Relaxed point defects in HfZr2Al12C12 (P-31m)

Each is one defect in a periodic cell, named by the atoms that it adds and removes. Nearby atoms may have rearranged, and its site needn't be the most stable one. Unless it was free, the lattice is the bulk crystal's, which may come from another functional.

C in place of one Zr atom (Al36C37Hf3Zr5, charge -2), loosely relaxed in r2SCAN:
81
Lattice="8.6819 5.0125 0 0 10.025 0 0 0 10.951" pbc="T T T"
Zr 5.801 3.366 0.01
Hf 2.813 4.955 0.037
Zr 0.007 6.561 0.011
C 1.923 6.681 1.337
C 4.812 8.383 1.326
C 2.133 3.383 1.415
C 4.801 5 1.36
C 7.231 6.607 1.376
C 1.968 10.025 1.351
C 7.645 10.123 1.408
C 4.853 11.703 1.367
C 7.702 13.439 1.38
C 8.418 6.864 1.657
Al 0.907 4.887 2.242
Al 3.923 3.368 2.305
Al 6.6 4.887 2.328
Al 3.866 6.659 2.266
Al 0.926 8.383 2.274
Al 6.687 8.559 2.284
Al 3.901 10.047 2.259
Al 6.747 11.725 2.305
Al 1.454 1.768 2.405
C 0.966 5.016 4.202
C 6.76 5.039 4.235
C 3.86 6.693 4.202
C 0.965 8.368 4.209
C 6.767 8.371 4.2
C 3.879 10.045 4.197
C 6.761 11.722 4.247
C 1.03 1.689 4.275
C 3.884 3.36 4.251
Al 1.921 6.683 4.518
Al 7.754 6.704 4.539
Al 4.829 8.358 4.541
Al 1.955 3.387 4.612
Al 4.827 5.03 4.587
Al 1.95 10.012 4.574
Al 7.73 10.045 4.56
Al 4.839 11.715 4.57
Al 7.72 13.384 4.568
Al 0.992 1.68 6.401
Al 3.865 3.349 6.416
Al 0.963 5.031 6.412
Al 6.769 5.043 6.407
Al 3.846 6.701 6.365
Al 0.97 8.359 6.368
Al 6.761 8.364 6.383
Al 3.874 10.039 6.364
Al 6.765 11.698 6.399
C 1.935 3.36 6.746
C 4.827 5.031 6.714
C 1.928 6.7 6.693
C 7.738 6.702 6.718
C 4.82 8.361 6.662
C 1.948 10.015 6.686
C 7.72 10.026 6.732
C 4.831 11.701 6.719
C 7.722 13.379 6.721
Al 4.778 4.999 8.632
Al 1.911 6.693 8.633
Al 4.795 8.412 8.582
Al 1.96 10.035 8.609
Al 4.829 11.695 8.642
Al 7.725 13.339 8.647
Al 1.796 3.37 8.706
Al 7.769 6.783 8.682
Al 7.78 9.929 8.697
C 0.99 1.589 9.525
C 1.001 5.099 9.52
C 3.814 6.699 9.524
C 6.641 8.355 9.504
C 3.864 10.033 9.529
C 3.841 3.352 9.562
C 6.764 5.017 9.568
C 0.957 8.395 9.566
C 6.749 11.676 9.567
Zr 5.676 6.753 10.728
Hf 0.066 10.017 10.797
Zr 2.874 1.722 10.865
Zr 2.877 8.372 10.938
Hf 5.837 10.033 10.894

C in place of one Al atom (Al35C37Hf3Zr6, charge +1), loosely relaxed in r2SCAN:
81
Lattice="8.6819 5.0125 0 0 10.025 0 0 0 10.951" pbc="T T T"
Zr 2.908 1.697 0.005
Hf 2.898 5.011 0.007
Zr 5.788 6.685 0
Zr 2.902 8.339 0
C 4.812 5.017 1.349
C 1.923 10.028 1.294
C 1.935 3.355 1.389
C 1.936 6.674 1.384
C 7.729 6.675 1.387
C 4.832 8.375 1.39
C 7.708 10.027 1.368
C 4.832 11.685 1.391
C 7.726 13.379 1.389
Al 0.984 8.384 2.249
Al 0.984 1.633 2.256
Al 3.863 3.342 2.307
Al 0.965 5.01 2.31
Al 6.748 5.011 2.307
Al 3.864 6.68 2.307
Al 6.756 8.35 2.305
Al 3.817 10.024 2.257
Al 6.752 11.698 2.305
C 1.166 1.337 4.222
C 3.867 3.353 4.227
C 0.976 5.014 4.236
C 6.742 5.016 4.228
C 3.869 6.675 4.228
C 6.753 8.348 4.233
C 1.159 8.687 4.209
C 1.93 10.022 4.242
C 3.472 10.031 4.213
C 6.752 11.706 4.235
Al 1.966 3.274 4.582
Al 4.824 5.011 4.564
Al 7.755 6.622 4.58
Al 1.965 6.744 4.577
Al 4.756 8.355 4.582
Al 7.718 10.025 4.564
Al 4.749 11.692 4.579
Al 7.755 13.427 4.577
Al 3.861 3.342 6.394
Al 0.968 5.01 6.368
Al 6.748 5.011 6.394
Al 3.861 6.679 6.391
Al 6.752 8.35 6.37
Al 1.016 8.444 6.444
Al 3.751 10.023 6.446
Al 6.75 11.696 6.363
Al 1.017 1.578 6.45
C 1.917 3.313 6.7
C 4.821 5.008 6.723
C 1.915 6.704 6.695
C 7.739 6.677 6.7
C 4.809 8.37 6.7
C 7.716 10.021 6.71
C 4.806 11.668 6.696
C 7.741 13.364 6.695
C 1.927 10.02 6.93
Al 1.924 3.329 8.639
Al 4.824 5.012 8.642
Al 1.928 6.687 8.636
Al 7.728 6.683 8.637
Al 4.82 8.36 8.64
Al 7.717 10.022 8.63
Al 4.819 11.678 8.636
Al 7.728 13.361 8.633
Al 1.934 10.024 8.775
C 0.946 1.664 9.631
C 3.855 3.344 9.573
C 0.979 5.005 9.58
C 6.764 5.003 9.584
C 3.852 6.659 9.575
C 0.948 8.345 9.625
C 6.744 8.354 9.582
C 3.888 10.015 9.627
C 6.743 11.677 9.574
Zr -0.001 3.346 10.939
Hf 8.668 5.005 10.947
Hf 5.799 10.025 10.947
Zr 8.68 11.686 10.935
Zr 5.785 13.359 10.94

Hf in place of one C atom (Al36C35Hf4Zr6, charge +2), loosely relaxed in r2SCAN:
81
Lattice="8.6819 5.0125 0 0 10.025 0 0 0 10.951" pbc="T T T"
Zr 2.84 1.704 0.034
Zr 5.722 3.36 0.012
Zr 5.73 6.651 0.008
Hf 5.739 10.059 0.01
Zr 8.643 11.705 0.037
Zr 2.829 8.331 0.079
Hf 8.62 4.99 0.153
C 1.887 3.334 1.403
C 4.75 4.992 1.396
C 1.884 6.653 1.406
C 7.657 6.664 1.412
C 4.772 11.684 1.408
C 7.676 10.038 1.545
C 7.65 13.372 1.48
C 4.746 8.344 1.557
C 1.847 10.027 1.626
Al 1.074 5.003 2.242
Al 6.719 8.306 2.183
Al 3.841 10.1 2.237
Al 0.85 1.77 2.303
Al 3.8 3.362 2.282
Al 6.682 5.035 2.339
Al 3.752 6.557 2.252
Al 0.874 8.26 2.312
Al 6.643 11.769 2.271
Al 4.722 8.259 3.928
Al 7.798 10.027 3.856
Al 1.81 10.039 4.026
C 6.658 8.449 4.132
C 3.803 3.366 4.229
C 0.97 5.018 4.204
C 3.8 6.651 4.202
C 0.869 1.7 4.283
C 6.702 5.047 4.277
C 0.9 8.348 4.27
C 3.828 10.021 4.276
C 6.686 11.606 4.283
Al 4.749 11.781 4.516
Al 1.898 3.346 4.57
Al 4.781 5.01 4.565
Al 1.902 6.683 4.569
Al 7.635 13.376 4.558
Al 7.577 6.778 4.67
Al 6.032 9.703 5.535
Al 0.823 5.017 6.313
Al 3.886 6.743 6.319
Al 0.893 8.361 6.346
Al 0.889 1.68 6.352
Al 3.816 3.38 6.407
Al 6.692 5.015 6.41
Hf 3.54 9.987 6.489
Al 6.815 11.788 6.528
C 1.883 3.32 6.717
C 4.781 5.039 6.725
C 1.927 6.73 6.71
C 4.822 11.647 6.706
C 7.713 6.617 6.816
C 4.901 8.431 6.8
C 7.591 10.007 6.826
C 7.712 13.429 6.784
Al 6.839 8.24 7.274
Al 1.882 3.343 8.664
Al 4.78 5.027 8.662
Al 1.894 6.7 8.67
Al 4.781 11.714 8.704
Al 7.683 13.393 8.742
Al 7.774 6.478 8.767
Al 4.698 8.353 8.781
Al 1.789 10.02 8.845
Al 7.717 10.143 8.767
C 6.72 8.357 9.448
C 3.807 3.358 9.521
C 3.791 10.047 9.49
C 0.922 1.671 9.61
C 0.943 5.04 9.561
C 6.725 4.994 9.619
C 3.803 6.694 9.575
C 0.902 8.373 9.629
C 6.691 11.713 9.583
Hf 2.853 5.006 10.897
Zr 8.654 8.354 10.927

Hf in place of one C atom (Al36C35Hf4Zr6, charge +4, atomic moments summing to 1 μB), loosely relaxed in r2SCAN:
81
Lattice="8.6819 5.0125 0 0 10.025 0 0 0 10.951" pbc="T T T"
Zr 2.838 1.699 0.03
Zr 5.724 3.364 0.014
Zr 5.733 6.652 0.015
Hf 5.745 10.053 0.004
Zr 8.646 11.704 0.024
Hf 8.618 4.994 0.149
Zr 2.83 8.336 0.072
C 1.889 3.345 1.376
C 4.755 5.001 1.376
C 1.886 6.665 1.383
C 7.656 6.682 1.4
C 4.781 11.677 1.395
C 4.758 8.358 1.476
C 7.671 10.037 1.48
C 7.657 13.373 1.457
C 1.853 10.031 1.619
Al 1.054 5.004 2.244
Al 6.707 8.329 2.207
Al 0.849 1.777 2.313
Al 3.8 3.361 2.284
Al 6.685 5.035 2.348
Al 3.765 6.579 2.261
Al 0.873 8.259 2.321
Al 3.854 10.074 2.255
Al 6.66 11.746 2.281
Al 1.809 10.042 4.032
Al 7.814 10.027 3.963
Al 4.723 8.247 4.069
C 3.807 3.367 4.224
C 0.989 5.016 4.201
C 3.799 6.638 4.205
C 6.656 8.461 4.155
C 0.869 1.702 4.286
C 6.704 5.048 4.278
C 0.901 8.35 4.277
C 3.825 10.019 4.28
C 6.688 11.61 4.285
Al 4.748 11.785 4.494
Al 1.905 3.343 4.567
Al 4.786 5.005 4.565
Al 1.904 6.684 4.566
Al 7.632 13.379 4.562
Al 7.577 6.778 4.662
Al 6 9.77 5.548
Al 0.885 1.693 6.35
Al 0.838 5.016 6.323
Al 3.877 6.725 6.334
Al 0.893 8.346 6.347
Al 3.825 3.366 6.392
Al 6.691 5.018 6.405
Hf 3.502 9.995 6.486
Al 6.828 11.811 6.549
C 1.893 3.317 6.717
C 4.78 5.028 6.728
C 1.924 6.724 6.712
C 4.834 11.623 6.698
C 7.716 6.612 6.812
C 4.883 8.438 6.776
C 7.59 10.013 6.807
C 7.72 13.445 6.787
Al 6.83 8.234 7.213
Al 1.885 3.34 8.656
Al 4.775 5.023 8.658
Al 1.894 6.699 8.663
Al 7.712 10.127 8.75
Al 4.781 11.705 8.694
Al 7.689 13.4 8.735
Al 7.768 6.491 8.759
Al 4.698 8.355 8.758
Al 1.779 10.016 8.806
C 6.713 8.347 9.448
C 3.776 10.04 9.502
C 0.922 1.651 9.633
C 3.806 3.343 9.553
C 0.936 5.029 9.576
C 6.723 4.988 9.639
C 3.796 6.691 9.587
C 0.901 8.373 9.643
C 6.691 11.7 9.594
Hf 2.857 5.007 10.9
Zr 8.649 8.353 10.924

Hf in place of one C atom (Al36C35Hf4Zr6, charge +6), loosely relaxed in r2SCAN:
81
Lattice="8.6819 5.0125 0 0 10.025 0 0 0 10.951" pbc="T T T"
Zr 5.731 3.358 0.031
Hf 2.845 5.009 0.021
Hf 8.584 5.01 0.006
Zr 5.736 6.666 0.048
Zr 8.633 8.342 0.027
Zr 8.637 11.706 0.013
Zr 2.817 1.694 0.065
Zr 2.824 8.332 0.072
C 1.885 3.366 1.382
C 4.761 5.023 1.369
C 1.882 6.672 1.38
C 7.664 6.688 1.37
C 4.783 8.376 1.374
C 7.652 10.03 1.363
C 4.792 11.681 1.371
C 7.671 13.369 1.373
C 1.88 10.027 1.525
Al 3.909 10.027 2.236
Al 0.874 1.755 2.28
Al 3.819 3.343 2.314
Al 0.913 5.015 2.311
Al 6.685 5.007 2.297
Al 3.815 6.683 2.316
Al 0.876 8.269 2.277
Al 6.702 8.364 2.268
Al 6.707 11.692 2.264
Al 1.844 10.027 3.938
C 0.933 1.674 4.237
C 3.833 3.333 4.249
C 6.691 5.015 4.206
C 6.741 8.344 4.209
C 0.938 8.359 4.235
C 3.797 10.025 4.227
C 6.739 11.711 4.209
C 0.931 5.017 4.258
C 3.837 6.699 4.251
Al 7.684 10.027 4.428
Al 4.815 11.71 4.45
Al 1.909 3.346 4.548
Al 4.784 5.012 4.539
Al 7.676 6.628 4.466
Al 4.817 8.34 4.453
Al 7.678 13.422 4.459
Al 1.914 6.682 4.551
Al 6.831 8.237 6.229
Al 6.826 11.812 6.228
Al 0.864 1.694 6.312
Al 0.867 8.334 6.314
Hf 3.454 10.022 6.34
Al 3.839 3.355 6.352
Al 0.919 5.018 6.356
Al 6.697 5.013 6.359
Al 3.843 6.672 6.357
C 1.911 3.288 6.728
C 4.788 5.01 6.732
C 7.694 6.624 6.716
C 1.916 6.734 6.728
C 7.693 13.423 6.717
C 4.848 8.444 6.775
C 7.6 10.024 6.779
C 4.844 11.606 6.769
Al 5.807 10.024 7.577
Al 7.65 13.368 8.648
Al 1.889 3.324 8.67
Al 4.772 5.014 8.663
Al 1.897 6.7 8.671
Al 7.655 6.679 8.651
Al 4.665 8.172 8.748
Al 1.769 10.02 8.739
Al 7.923 10.02 8.725
Al 4.654 11.871 8.739
C 6.684 8.392 9.52
C 3.778 10.016 9.462
C 6.68 11.648 9.524
C 0.894 1.649 9.62
C 3.779 3.368 9.626
C 0.985 5.008 9.609
C 6.703 5.003 9.626
C 3.777 6.641 9.618
C 0.887 8.361 9.619
Hf 5.767 10.029 10.858

Hf in place of one Al atom (Al35C36Hf4Zr6, charge +1), loosely relaxed in r2SCAN:
81
Lattice="8.6819 5.0125 0 0 10.025 0 0 0 10.951" pbc="T T T"
Hf 2.893 5.006 0.004
Hf 8.675 5.011 0.002
Zr 5.788 6.687 0.008
Zr 2.903 8.336 0.001
Zr 5.789 13.363 0.006
C 1.938 3.365 1.358
C 4.815 5.017 1.363
C 1.935 6.671 1.353
C 7.722 6.677 1.353
C 4.837 8.371 1.354
C 7.708 10.028 1.355
C 4.84 11.689 1.353
C 7.722 13.378 1.354
C 1.921 10.027 1.456
Al 0.937 1.727 2.274
Al 3.857 3.341 2.304
Al 0.959 5.011 2.308
Al 6.754 5.008 2.307
Al 3.858 6.682 2.306
Al 0.933 8.297 2.273
Al 6.754 8.356 2.306
Al 3.921 10.027 2.276
Al 6.757 11.691 2.306
C 0.898 1.792 4.2
C 3.863 3.344 4.231
C 0.96 5.011 4.232
C 6.755 5.014 4.233
C 3.862 6.687 4.231
C 0.896 8.23 4.2
C 6.757 8.357 4.23
C 3.999 10.025 4.204
C 6.757 11.691 4.229
Hf 1.927 10.019 4.464
Al 1.941 3.379 4.568
Al 4.824 5.012 4.565
Al 1.941 6.639 4.571
Al 7.68 6.697 4.567
Al 4.858 8.326 4.567
Al 7.716 10.022 4.563
Al 4.854 11.723 4.57
Al 7.676 13.352 4.571
Al 0.934 1.722 6.414
Al 3.862 3.345 6.397
Al 0.957 5.009 6.398
Al 6.751 5.012 6.397
Al 3.862 6.677 6.397
Al 0.932 8.297 6.419
Al 6.756 8.36 6.395
Al 3.922 10.023 6.416
Al 6.755 11.686 6.4
C 1.935 3.346 6.727
C 4.824 5.008 6.726
C 1.934 6.667 6.727
C 7.705 6.682 6.725
C 4.828 8.338 6.727
C 1.927 10.02 6.666
C 7.717 10.02 6.722
C 4.827 11.702 6.728
C 7.702 13.36 6.729
Al 7.72 10.025 8.641
Al 1.936 3.345 8.65
Al 4.829 5.01 8.651
Al 1.937 6.673 8.651
Al 7.708 6.681 8.651
Al 4.828 8.342 8.652
Al 1.931 10.018 8.651
Al 4.829 11.703 8.651
Al 7.705 13.365 8.653
C 0.962 1.641 9.574
C 3.849 3.345 9.595
C 0.978 5.002 9.588
C 6.767 5.008 9.595
C 3.849 6.663 9.593
C 0.957 8.362 9.573
C 6.746 8.362 9.584
C 3.864 10.02 9.578
C 6.744 11.675 9.584
Zr 2.9 1.679 10.944
Zr 8.674 8.36 10.937
Hf 5.801 10.023 10.945
Zr 8.678 11.684 10.941

Zr in place of one C atom (Al36C35Hf3Zr7, charge +2), loosely relaxed in r2SCAN:
81
Lattice="8.6819 5.0125 0 0 10.025 0 0 0 10.951" pbc="T T T"
Zr 2.839 1.702 0.038
Zr 5.72 3.363 0.015
Zr 5.727 6.645 0.012
Hf 5.739 10.056 0.006
Zr 8.649 11.706 0.035
Zr 2.825 8.339 0.079
Hf 8.621 4.988 0.152
C 1.886 3.334 1.402
C 4.751 4.989 1.401
C 1.885 6.656 1.405
C 7.657 6.662 1.41
C 4.773 11.683 1.404
C 7.678 10.039 1.543
C 7.65 13.369 1.48
C 4.745 8.34 1.551
C 1.843 10.028 1.639
Al 1.076 5.005 2.242
Al 6.719 8.307 2.18
Al 3.845 10.098 2.237
Al 0.847 1.775 2.307
Al 3.799 3.359 2.284
Al 6.683 5.034 2.342
Al 3.752 6.555 2.253
Al 0.871 8.257 2.317
Al 6.644 11.766 2.274
Al 4.723 8.26 3.929
Al 7.798 10.027 3.858
Al 1.814 10.041 4.025
C 6.66 8.448 4.128
C 3.804 3.365 4.231
C 0.972 5.019 4.205
C 3.8 6.651 4.204
C 0.868 1.698 4.287
C 6.702 5.048 4.279
C 0.9 8.353 4.276
C 3.83 10.019 4.264
C 6.687 11.608 4.285
Al 4.748 11.776 4.512
Al 1.897 3.344 4.568
Al 4.782 5.009 4.564
Al 1.902 6.687 4.565
Al 7.633 13.378 4.557
Al 7.576 6.778 4.667
Al 6.029 9.703 5.528
Al 0.823 5.019 6.314
Al 3.888 6.744 6.321
Al 0.89 1.678 6.358
Al 3.817 3.376 6.406
Al 6.689 5.016 6.412
Al 0.894 8.364 6.353
Zr 3.51 9.988 6.507
Al 6.823 11.796 6.524
C 1.883 3.32 6.716
C 4.777 5.038 6.726
C 1.928 6.734 6.709
C 4.834 11.65 6.704
C 7.716 6.614 6.816
C 4.907 8.43 6.802
C 7.587 10.008 6.824
C 7.716 13.436 6.785
Al 6.843 8.238 7.266
Al 1.884 3.342 8.663
Al 4.776 5.027 8.663
Al 1.895 6.7 8.669
Al 4.786 11.718 8.703
Al 7.684 13.395 8.742
Al 7.776 6.474 8.769
Al 4.699 8.352 8.784
Al 1.778 10.021 8.829
Al 7.716 10.143 8.766
C 6.719 8.353 9.443
C 3.808 3.356 9.522
C 3.784 10.052 9.478
C 0.926 1.669 9.613
C 0.944 5.04 9.559
C 6.722 4.993 9.618
C 3.801 6.697 9.577
C 0.904 8.375 9.628
C 6.694 11.715 9.585
Hf 2.857 5.005 10.899
Zr 8.653 8.352 10.925

Zr in place of one C atom (Al36C35Hf3Zr7, charge +4, atomic moments summing to 1 μB), loosely relaxed in r2SCAN:
81
Lattice="8.6819 5.0125 0 0 10.025 0 0 0 10.951" pbc="T T T"
Zr 2.836 1.699 0.026
Zr 5.725 3.359 0.024
Zr 5.733 6.655 0.032
Zr 8.646 11.701 0.013
Hf 8.612 4.995 0.149
Zr 2.829 8.335 0.077
C 1.882 3.352 1.38
C 4.752 4.997 1.375
C 1.872 6.658 1.385
C 7.659 6.687 1.402
C 7.663 10.034 1.398
C 4.789 11.682 1.398
C 4.761 8.354 1.517
C 7.66 13.366 1.461
C 1.858 10.033 1.607
Al 6.753 8.367 2.215
Al 3.854 10.09 2.242
Al 0.851 1.776 2.31
Al 3.796 3.365 2.283
Al 0.992 5.003 2.255
Al 6.685 5.035 2.346
Al 3.743 6.552 2.26
Al 0.875 8.264 2.318
Al 6.692 11.703 2.289
Al 4.733 8.246 3.945
Al 1.824 10.043 4.038
C 3.811 3.369 4.224
C 1.019 5.018 4.213
C 3.807 6.647 4.201
C 6.658 8.467 4.167
Al 7.845 10.022 4.243
C 0.872 1.7 4.286
C 6.701 5.051 4.273
C 0.906 8.356 4.275
C 3.847 10.014 4.272
C 6.694 11.62 4.287
Al 4.749 11.786 4.466
Al 7.636 13.391 4.548
Al 1.912 3.336 4.571
Al 4.785 5.01 4.563
Al 1.914 6.695 4.569
Al 7.575 6.775 4.66
Al 5.881 9.751 5.545
Al 3.89 6.74 6.322
Al 0.874 1.688 6.353
Al 3.837 3.361 6.389
Al 0.897 5.019 6.366
Al 6.687 5.014 6.403
Al 0.877 8.348 6.352
Zr 3.459 9.993 6.535
Al 6.822 11.805 6.497
C 1.906 3.299 6.721
C 4.776 5.031 6.728
C 1.937 6.742 6.715
C 7.601 10.005 6.741
C 4.841 11.617 6.696
C 7.708 6.61 6.809
C 4.876 8.436 6.803
C 7.707 13.437 6.783
Al 6.827 8.234 7.181
Al 1.893 3.331 8.659
Al 4.776 5.026 8.663
Al 1.904 6.709 8.666
Al 7.716 10.132 8.714
Al 4.787 11.708 8.696
Al 7.677 13.395 8.729
Al 7.755 6.5 8.758
Al 4.706 8.35 8.775
Al 1.752 10.013 8.818
C 6.719 8.358 9.428
C 3.761 10.04 9.491
C 0.915 1.651 9.634
C 3.809 3.343 9.555
C 0.94 5.029 9.551
C 6.721 4.991 9.644
C 3.799 6.691 9.601
C 0.895 8.37 9.645
C 6.691 11.695 9.58
Hf 2.849 5.003 10.902
Zr 8.65 8.358 10.911
Hf 5.76 10.058 10.95

Zr in place of one C atom (Al36C35Hf3Zr7, charge +6), loosely relaxed in r2SCAN:
81
Lattice="8.6819 5.0125 0 0 10.025 0 0 0 10.951" pbc="T T T"
Zr 2.836 1.691 0.021
Zr 5.727 3.36 0.027
Zr 5.739 6.671 0.042
Hf 5.78 10.039 0.015
Hf 8.601 5.007 0.131
Zr 2.842 8.337 0.056
C 1.886 3.359 1.357
C 4.753 5.011 1.356
C 1.878 6.672 1.358
C 7.661 6.694 1.423
C 7.656 10.034 1.4
C 4.791 11.687 1.405
C 7.665 13.364 1.436
C 4.777 8.368 1.457
C 1.878 10.029 1.591
Al 0.87 1.764 2.312
Al 3.78 3.388 2.282
Al 0.979 5.009 2.267
Al 6.684 5.012 2.347
Al 3.763 6.593 2.277
Al 0.875 8.266 2.317
Al 6.734 8.366 2.279
Al 3.874 10.054 2.256
Al 6.707 11.693 2.297
Al 1.844 10.029 4.035
C 3.793 3.399 4.218
C 1.024 5.019 4.216
C 3.799 6.634 4.212
Al 4.728 8.23 4.164
C 0.9 1.687 4.281
C 6.698 5.017 4.267
C 0.906 8.353 4.279
C 6.672 8.449 4.272
C 3.864 10.026 4.28
Al 7.86 10.024 4.332
C 6.673 11.603 4.294
Al 4.724 11.83 4.369
Al 1.906 3.341 4.575
Al 4.786 5.012 4.568
Al 1.911 6.694 4.576
Al 7.622 6.697 4.587
Al 7.632 13.363 4.571
Al 5.809 9.965 5.5
Al 0.887 1.682 6.347
Al 3.844 3.351 6.378
Al 0.918 5.024 6.38
Al 6.686 5.007 6.398
Al 3.871 6.714 6.351
Al 0.883 8.347 6.354
Zr 3.449 10.006 6.554
Al 6.834 11.83 6.593
C 1.911 3.293 6.725
C 4.778 5.022 6.737
C 1.932 6.742 6.727
Al 6.847 8.204 6.702
C 4.871 8.444 6.74
C 7.606 10.019 6.713
C 4.85 11.614 6.705
C 7.731 6.576 6.797
C 7.72 13.453 6.794
Al 1.888 3.324 8.659
Al 4.778 5.022 8.667
Al 7.699 6.601 8.738
Al 1.897 6.71 8.665
Al 4.774 8.352 8.728
Al 7.674 10.038 8.688
Al 4.779 11.696 8.703
Al 7.683 13.416 8.73
Al 1.726 10.015 8.802
C 3.743 10.021 9.49
C 3.803 3.326 9.595
C 0.924 5.008 9.571
C 3.799 6.687 9.61
C 6.698 8.358 9.572
C 6.688 11.675 9.582
C 0.895 1.644 9.662
C 6.718 5.002 9.666
C 0.886 8.366 9.666
Hf 2.847 5.011 10.907
Zr 8.642 8.362 10.927
Zr 8.645 11.691 10.944

Zr in place of one Al atom (Al35C36Hf3Zr7, charge +1), loosely relaxed in r2SCAN:
81
Lattice="8.6819 5.0125 0 0 10.025 0 0 0 10.951" pbc="T T T"
Hf 2.892 5.005 0.005
Hf 8.674 5.012 0.003
Zr 5.788 6.688 0.009
Zr 2.904 8.335 0.001
Zr 5.789 13.363 0.007
C 1.938 3.367 1.357
C 4.815 5.017 1.363
C 1.935 6.669 1.352
C 7.72 6.678 1.352
C 4.839 8.37 1.352
C 7.708 10.028 1.356
C 4.842 11.69 1.352
C 7.72 13.378 1.352
C 1.921 10.026 1.472
Al 0.932 1.738 2.27
Al 3.857 3.341 2.305
Al 0.958 5.011 2.309
Al 6.755 5.008 2.308
Al 3.858 6.683 2.306
Al 0.927 8.285 2.268
Al 6.755 8.356 2.307
Al 3.934 10.027 2.272
Al 6.758 11.69 2.307
C 0.887 1.812 4.196
C 3.864 3.345 4.231
C 0.959 5.01 4.233
C 6.756 5.015 4.234
C 3.862 6.687 4.231
C 0.883 8.208 4.195
C 6.757 8.357 4.231
C 4.022 10.026 4.2
C 6.757 11.69 4.229
Zr 1.926 10.017 4.431
Al 1.942 3.383 4.57
Al 4.824 5.013 4.567
Al 1.942 6.633 4.573
Al 7.677 6.698 4.569
Al 4.861 8.323 4.568
Al 7.716 10.022 4.564
Al 4.857 11.727 4.571
Al 7.671 13.351 4.573
Al 0.935 1.72 6.411
Al 3.862 3.345 6.399
Al 0.956 5.009 6.4
Al 6.751 5.012 6.399
Al 3.861 6.677 6.399
Al 0.933 8.298 6.417
Al 6.756 8.36 6.396
Al 3.919 10.023 6.413
Al 6.755 11.685 6.401
C 1.935 3.346 6.728
C 4.825 5.009 6.727
C 1.934 6.666 6.727
C 7.705 6.682 6.726
C 4.828 8.339 6.727
C 1.927 10.019 6.674
C 7.716 10.02 6.722
C 4.827 11.703 6.728
C 7.701 13.36 6.729
Al 7.72 10.024 8.641
Al 1.936 3.344 8.651
Al 4.83 5.011 8.652
Al 1.937 6.673 8.651
Al 7.709 6.681 8.651
Al 4.828 8.343 8.652
Al 1.931 10.019 8.655
Al 4.828 11.703 8.651
Al 7.706 13.366 8.654
C 0.962 1.642 9.578
C 3.848 3.345 9.595
C 0.977 5.002 9.587
C 6.768 5.008 9.596
C 3.849 6.664 9.594
C 0.957 8.362 9.576
C 6.746 8.362 9.583
C 3.864 10.02 9.581
C 6.745 11.675 9.583
Zr 2.901 1.68 10.944
Zr 8.673 8.361 10.936
Hf 5.802 10.024 10.943
Zr 8.677 11.683 10.939
